Relaxed surfaces of HfTiCr2Ge2 (P-62m)

Miller indices refer to the conventional cell with roughly a = 6.7 Å, c = 7.3 Å. A slab's termination, or an adsorbate's site, needn't be the most stable one. Unless it was free, the lattice is the bulk crystal's, which may come from another functional.

A (11-22) slab (30 Cr, 30 Ge, 15 Hf and 15 Ti atoms, net moment 69.4 μB), relaxed in r2SCAN with the first 26 atoms held:
90
Lattice="9.8911 0 0 0 11.6106 0 0 0 26.1807" pbc="T T F"
Ge 3.956 3.87 11.185
Ge 3.956 7.74 11.185
Ge 9.012 1.935 11.287
Ge 9.012 9.675 11.287
Cr 2.855 0 12.429
Ge 5.348 0 12.468
Ge 0.403 5.805 12.468
Cr 7.862 5.805 12.486
Ti 9.88 0 12.917
Hf 4.952 5.805 12.899
Cr 7.279 1.438 13.118
Cr 2.272 4.367 13.062
Cr 2.272 7.244 13.062
Cr 7.279 10.172 13.118
Hf 4.411 2.396 13.486
Ti 9.365 3.431 13.476
Ti 9.365 8.179 13.476
Hf 4.411 9.214 13.486
Ge 1.685 1.935 13.65
Ge 1.685 9.675 13.65
Ge 6.74 3.87 13.751
Ge 6.74 7.74 13.751
Ge 8.022 0 14.933
Cr 0.583 5.805 14.894
Ge 3.077 5.805 14.933
Cr 5.59 0 14.95
Ge 0.192 0 7.319
Ge 5.098 5.805 7.295
Cr 7.562 0 7.538
Cr 2.687 5.805 7.706
Hf 9.499 5.805 8.14
Ti 4.559 0 8.245
Cr 2.065 1.46 8.187
Cr 6.94 4.369 8.169
Cr 6.94 7.242 8.169
Cr 2.065 10.151 8.187
Ge 6.259 1.969 8.577
Hf 9.032 2.338 8.597
Ti 4.092 3.48 8.632
Ti 4.092 8.13 8.632
Hf 9.032 9.273 8.597
Ge 6.259 9.641 8.577
Ge 1.423 3.852 8.682
Ge 1.423 7.759 8.682
Cr 5.022 5.805 9.857
Cr 0.16 0 9.978
Ge 2.597 0 10.068
Ge 7.534 5.805 10.088
Hf 7.188 0 10.422
Cr 4.538 1.425 10.535
Ti 2.23 5.805 10.456
Cr 4.538 10.186 10.535
Cr 9.532 4.389 10.599
Cr 9.532 7.222 10.599
Ti 1.73 2.408 10.998
Hf 6.673 3.378 11.018
Hf 6.673 8.232 11.018
Ti 1.73 9.203 10.998
Hf 2.598 0 15.401
Ti 7.523 5.805 15.427
Cr 0.007 1.426 15.576
Cr 0.007 10.184 15.576
Cr 5.043 4.383 15.679
Cr 5.043 7.227 15.679
Ti 7.086 2.358 15.914
Hf 2.111 3.422 15.945
Hf 2.111 8.189 15.945
Ti 7.086 9.253 15.914
Ge 9.293 3.891 16.053
Ge 9.293 7.719 16.053
Ge 4.452 1.909 16.16
Ge 4.452 9.702 16.16
Cr 8.111 0 17.425
Cr 3.207 5.805 17.447
Ge 0.716 0 17.594
Ti 5.386 0 17.741
Ge 5.634 5.805 17.713
Hf 0.314 5.805 17.829
Cr 7.552 4.308 17.873
Cr 7.552 7.303 17.873
Cr 2.721 1.468 18.023
Cr 2.721 10.143 18.023
Ti 4.734 3.364 18.232
Ti 4.734 8.246 18.232
Hf 9.701 2.521 18.293
Hf 9.701 9.089 18.293
Ge 6.957 1.959 18.651
Ge 6.957 9.652 18.651
Ge 2.133 3.871 18.767
Ge 2.133 7.74 18.767

A (10-11) slab (18 Cr, 18 Ge, 9 Hf and 9 Ti atoms, net moment 42.2 μB), relaxed in r2SCAN with the first 18 atoms held:
54
Lattice="6.7034 0 0 3.3517 9.306 0 0 0 27.9282" pbc="T T F"
Ge 6.703 7.475 12.037
Hf 4.735 0.568 12.066
Cr 9.225 7.191 12.446
Cr 2.521 2.619 12.478
Ge 3.352 4.905 12.462
Ti 7.314 4.905 12.462
Ge 6.703 2.335 12.887
Hf 4.735 9.242 12.858
Cr 5.013 6.294 13.57
Ti 4.722 3.424 14.317
Ge 3.352 1.128 14.399
Cr 2.521 5.396 14.694
Ge 3.352 7.747 14.731
Hf 7.288 7.747 14.731
Cr 5.873 0.793 14.767
Ti 1.371 2.765 15.144
Ge 6.703 5.061 15.062
Cr 5.013 9.201 15.891
Ge 6.661 1.836 7.422
Hf 8.014 4.188 7.674
Ge 6.778 8.538 7.694
Cr 2.472 1.564 7.921
Cr 5.856 6.312 8.092
Ti 4.035 8.584 8.086
Ge 3.315 5.985 8.192
Hf 4.746 3.614 8.361
Cr 5.036 0.593 8.974
Ti 8.084 7.076 9.748
Ge 6.695 4.761 9.923
Cr 5.872 8.944 10.053
Ge 3.377 2.035 10.2
Hf 7.297 2.077 10.203
Cr 2.529 4.399 10.214
Ti 4.68 6.384 10.611
Ge 3.34 8.705 10.551
Cr 5.005 3.512 11.365
Ge 3.334 3.835 16.559
Hf 4.706 6.246 16.598
Ti 3.967 1.283 16.994
Ge 6.735 1.35 16.971
Cr 5.87 3.641 17.065
Cr 9.248 8.349 17.061
Ge 6.711 8.008 17.368
Hf 8.081 5.584 17.453
Cr 1.672 2.693 18.231
Ti 4.761 9.1 18.701
Ge 3.429 6.839 19.059
Cr 5.762 1.631 19.199
Hf 3.966 4.053 19.154
Cr 5.919 6.412 19.238
Ge 6.661 3.976 19.535
Ti 8.066 8.472 19.472
Ge 3.271 1.358 19.702
Cr 8.422 5.524 20.342

A (0001) slab (12 Cr, 12 Ge, 6 Hf and 6 Ti atoms, net moment 23.2 μB), relaxed in r2SCAN with the first 18 atoms held:
36
Lattice="6.7034 0 0 -3.3517 5.8053 0 0 0 27.803" pbc="T T F"
Ge 0 0 11.137
Hf 3.937 0 11.137
Hf 1.383 2.396 11.137
Hf -1.968 3.409 11.137
Cr 1.661 0 12.997
Cr -0.83 1.438 12.997
Ge 3.352 1.935 13.03
Ge 0 3.87 13.03
Cr 2.521 4.367 12.997
Ge 0 0 14.773
Ti 3.962 0 14.773
Ti 1.371 2.374 14.773
Ti -1.981 3.431 14.773
Cr 1.661 0 16.55
Cr -0.83 1.438 16.55
Ge 3.352 1.935 16.517
Ge 0 3.87 16.517
Cr 2.521 4.367 16.55
Ge 0 0 7.292
Ti 4.075 0 7.714
Ti 1.314 2.276 7.714
Ti -2.038 3.529 7.714
Cr 1.644 0 9.204
Cr -0.822 1.424 9.204
Cr 2.53 4.381 9.204
Ge 3.352 1.935 9.274
Ge 0 3.87 9.274
Ge 0 0 18.441
Hf 3.936 0 18.398
Hf 1.383 2.396 18.398
Hf -1.968 3.409 18.398
Cr 1.718 0 20.33
Cr -0.859 1.488 20.33
Ge 3.352 1.935 20.342
Ge 0 3.87 20.342
Cr 2.493 4.318 20.33

A (10-12) slab (24 Cr, 24 Ge, 12 Hf and 12 Ti atoms, net moment 54 μB), relaxed in r2SCAN:
72
Lattice="6.7034 0 0 0 13.7005 0 0 0 27.3982" pbc="T T F"
Cr 1.746 3.131 7.469
Hf 1.445 5.942 8.114
Ti 4.627 12.804 8.201
Cr 5.811 1.654 8.291
Ge 3.268 1.271 8.402
Cr 2.408 8.547 8.528
Ge 6.633 8.216 8.617
Ge 3.407 10.707 8.917
Ge 6.607 3.927 8.971
Hf 3.873 3.902 9.17
Ti 0.666 10.7 9.264
Ge 0.124 13.26 9.42
Ge 3.482 6.548 9.653
Cr 2.59 12.887 9.811
Cr 5.939 6.144 9.906
Hf 1.363 1.908 10.345
Ti 4.744 8.792 10.388
Cr 5.029 11.678 10.573
Cr 1.638 4.884 10.664
Hf 4.722 0.951 10.862
Ti 1.389 7.76 10.969
Cr 2.535 10.411 11.261
Cr 5.851 3.635 11.377
Ge 0.014 9.998 11.631
Ge 3.331 3.231 11.732
Hf 0.584 12.662 12.132
Ti 3.938 5.799 12.196
Ge 6.674 5.766 12.211
Ge 3.342 12.61 12.157
Ge 3.369 8.369 12.63
Ge 6.692 1.591 12.7
Cr 2.505 1.123 12.915
Cr 5.879 7.952 12.902
Ti 1.364 3.782 13.439
Hf 4.75 10.618 13.428
Cr 1.661 6.738 13.686
Cr 5.013 13.627 13.712
Ti 4.716 2.881 13.96
Hf 1.398 9.746 13.97
Cr 5.857 5.54 14.483
Cr 2.527 12.412 14.496
Ge 3.34 5.072 14.698
Ge 0.018 11.995 14.769
Ti 0.586 0.865 15.202
Ge 3.323 0.898 15.188
Ge 6.694 7.755 15.241
Hf 3.936 7.702 15.267
Ge 6.683 3.432 15.666
Ge 3.365 10.366 15.767
Cr 2.499 3.029 16.021
Cr 5.886 9.954 16.137
Ti 4.74 12.604 16.429
Hf 1.37 5.713 16.536
Cr 4.99 1.78 16.735
Cr 1.677 8.686 16.825
Ti 1.392 11.572 17.01
Hf 4.714 4.756 17.053
Cr 2.587 0.52 17.492
Cr 5.942 7.477 17.587
Ge 0.131 0.115 17.745
Ge 3.476 7.104 17.978
Ti 4.018 9.665 18.134
Hf 0.522 2.762 18.229
Ge 3.255 2.737 18.427
Ge 0.056 9.657 18.481
Ge 3.281 12.148 18.782
Cr 5.76 11.817 18.87
Ge 6.619 5.393 18.996
Cr 2.459 5.01 19.107
Ti 1.276 7.561 19.197
Hf 4.797 0.721 19.284
Cr 5.097 3.532 19.929
